Relaxed structures from a DFT study of one Ar atom on free-standing monolayer h-BN with a single N vacancy; the relaxed defect's two sides differ

They can include metastable forms, forms that only their symmetry keeps from distorting, and reference structures, such as a clean host or a free molecule. Many lattices were held, and may come from another functional. Learned potentials proposed many of the starting structures, and made any amorphous part.

A sheet (1 Ar, 36 B and 35 N atoms, net moment 1 μB), relaxed in r2SCAN+rVV10:
72
Lattice="14.9898 0 0 -7.4949 12.9816 0 0 0 14" pbc="T T F"
B 7.492 11.582 5.264
N -6.264 10.867 5.439
N 6.257 10.868 5.446
B 7.491 7.236 5.549
N 7.491 8.683 5.485
B 6.251 9.413 5.501
B 8.732 9.412 5.497
N -1.216 2.176 5.621
N 1.208 2.175 5.62
B -0.004 2.939 5.594
B 2.469 2.897 5.645
B 12.514 2.898 5.645
N -2.491 4.348 5.607
N 2.483 4.348 5.607
N -0.004 4.373 5.569
B -1.253 5.088 5.586
B 1.246 5.088 5.586
B 3.736 5.072 5.622
B 6.238 5.069 5.637
B 8.744 5.069 5.636
B 11.246 5.072 5.622
N -3.751 6.519 5.603
N -1.255 6.531 5.599
N 1.247 6.531 5.599
N 3.743 6.52 5.604
N 6.242 6.514 5.583
N 8.741 6.514 5.582
B -2.505 7.25 5.612
B 4.995 7.242 5.585
B 9.987 7.242 5.583
B -0.004 7.253 5.618
B 2.498 7.25 5.612
N -5.009 8.69 5.568
N -2.509 8.694 5.642
N 2.502 8.694 5.642
N 5.001 8.69 5.571
B -3.762 9.414 5.628
B 3.754 9.415 5.629
B -5.031 11.575 5.643
B 5.023 11.576 5.646
N 3.715 2.183 5.73
N 11.268 2.183 5.729
B 4.976 2.903 5.716
B 7.491 2.905 5.727
B 10.006 2.903 5.715
N 4.985 4.347 5.658
N 7.491 4.348 5.669
N 9.997 4.347 5.657
N -0.004 8.696 5.665
B -1.258 9.415 5.686
B 1.25 9.415 5.686
N -3.774 10.857 5.686
N -1.262 10.857 5.745
N 1.254 10.857 5.745
N 3.766 10.858 5.687
N 2.381 0.026 5.793
N 4.949 0.032 5.787
N 7.491 0.033 5.787
N 10.033 0.033 5.786
N 12.601 0.026 5.794
B 1.08 0.733 5.77
B 3.672 0.743 5.779
B 6.221 0.746 5.78
B 8.761 0.746 5.779
B 11.31 0.743 5.779
B 13.902 0.734 5.772
N 6.232 2.188 5.754
N 8.75 2.188 5.753
B -2.522 11.573 5.751
B -0.004 11.573 5.765
B 2.514 11.573 5.75
Ar 7.656 10.866 8.736

A sheet (1 Ar, 36 B and 35 N atoms, net moment 1 μB), relaxed in r2SCAN+rVV10:
72
Lattice="14.9898 0 0 -7.4949 12.9816 0 0 0 14" pbc="T T F"
B 7.491 11.585 5.274
N -6.263 10.869 5.439
N 7.493 8.683 5.483
B 6.252 9.412 5.506
B 8.733 9.413 5.494
N 6.258 10.867 5.459
N -1.214 2.173 5.628
N 1.21 2.175 5.635
B -0.002 2.938 5.605
N -2.489 4.347 5.615
N 2.485 4.347 5.619
N -0.002 4.372 5.581
B -1.252 5.087 5.594
B 1.247 5.087 5.596
B 3.738 5.071 5.633
B 6.24 5.069 5.646
B 8.745 5.069 5.643
B 11.248 5.071 5.628
N -3.75 6.519 5.608
N -1.254 6.53 5.607
N 1.248 6.53 5.609
N 3.745 6.519 5.613
N 6.243 6.514 5.588
N 8.742 6.514 5.584
B -2.504 7.249 5.618
B 2.499 7.249 5.622
B 4.996 7.242 5.592
B 7.493 7.236 5.55
B 9.989 7.242 5.586
B -0.002 7.252 5.626
N -5.008 8.69 5.569
N -2.508 8.693 5.648
N 5.002 8.69 5.579
B -3.761 9.414 5.631
B 3.755 9.414 5.64
B -5.029 11.575 5.648
N 3.717 2.182 5.744
N 11.269 2.182 5.739
B 2.471 2.897 5.659
B 4.978 2.903 5.73
B 7.493 2.904 5.74
B 10.008 2.903 5.726
B 12.516 2.896 5.653
N 4.987 4.347 5.67
N 7.493 4.348 5.678
N 9.999 4.347 5.665
N -0.003 8.695 5.674
N 2.503 8.693 5.653
B -1.257 9.414 5.694
B 1.251 9.414 5.696
N -3.773 10.857 5.691
N 3.767 10.856 5.701
B 5.024 11.574 5.66
N 2.384 0.025 5.803
N 4.952 0.032 5.799
N 7.493 0.033 5.8
N 10.034 0.032 5.8
N 12.601 0.025 5.805
B 1.084 0.733 5.786
B 3.675 0.743 5.792
B 6.223 0.746 5.794
B 8.762 0.745 5.794
B 11.311 0.742 5.791
B 13.903 0.731 5.778
N 6.233 2.187 5.768
N 8.752 2.187 5.766
N -1.26 10.856 5.754
N 1.255 10.856 5.756
B -2.52 11.572 5.76
B -0.003 11.572 5.776
B 2.515 11.572 5.764
Ar 7.683 10.496 8.726

A sheet (1 Ar, 36 B and 35 N atoms, net moment 1 μB), relaxed in r2SCAN+rVV10:
72
Lattice="14.9898 0 0 -7.4949 12.9816 0 0 0 14" pbc="T T F"
Ar -0.036 1.772 5.246
B 7.496 11.536 8.245
N 7.495 8.632 8.446
N 6.262 10.818 8.422
N 8.729 10.817 8.423
N 0 4.321 8.525
B -1.249 5.036 8.538
B 1.25 5.036 8.536
N -1.251 6.479 8.547
N 1.251 6.479 8.545
N 6.246 6.463 8.533
N 8.745 6.463 8.534
B 4.999 7.191 8.535
B 7.495 7.186 8.503
B 9.992 7.191 8.537
N 5.005 8.64 8.525
N 9.986 8.639 8.527
B 6.255 9.363 8.465
B 8.736 9.362 8.466
N -1.212 2.124 8.592
N 1.212 2.123 8.587
B 2.472 2.846 8.601
B 12.517 2.846 8.604
B 0 2.887 8.559
N 2.487 4.296 8.558
N 4.989 4.296 8.606
N 7.495 4.297 8.617
N 10.001 4.296 8.608
N 12.503 4.297 8.56
B 3.74 5.02 8.57
B 6.243 5.018 8.585
B 8.748 5.018 8.587
B 11.25 5.02 8.572
N 3.747 6.468 8.551
N 11.243 6.468 8.553
B -2.501 7.199 8.561
B 0 7.201 8.563
B 2.502 7.199 8.558
N -2.505 8.643 8.59
N 0 8.644 8.609
N 2.505 8.643 8.588
B -3.757 9.363 8.583
B -1.253 9.364 8.632
B 1.254 9.364 8.631
B 3.758 9.363 8.58
N -3.769 10.806 8.643
N 3.769 10.806 8.641
B -5.025 11.524 8.611
B 5.026 11.525 8.609
B 1.086 0.681 8.736
B 3.678 0.692 8.734
B 6.226 0.695 8.73
B 8.764 0.695 8.73
B 11.313 0.693 8.733
B 13.903 0.682 8.74
N 3.719 2.132 8.682
N 6.236 2.137 8.702
N 8.754 2.137 8.702
N 11.271 2.132 8.683
B 4.98 2.852 8.665
B 7.495 2.854 8.676
B 10.01 2.852 8.666
N -1.257 10.806 8.692
N 1.258 10.806 8.691
B -2.517 11.522 8.702
B 0 11.522 8.713
B 2.517 11.522 8.7
N -2.54 12.963 8.739
N 0 12.964 8.736
N 2.541 12.963 8.737
N -5.107 12.957 8.754
N 5.108 12.957 8.754
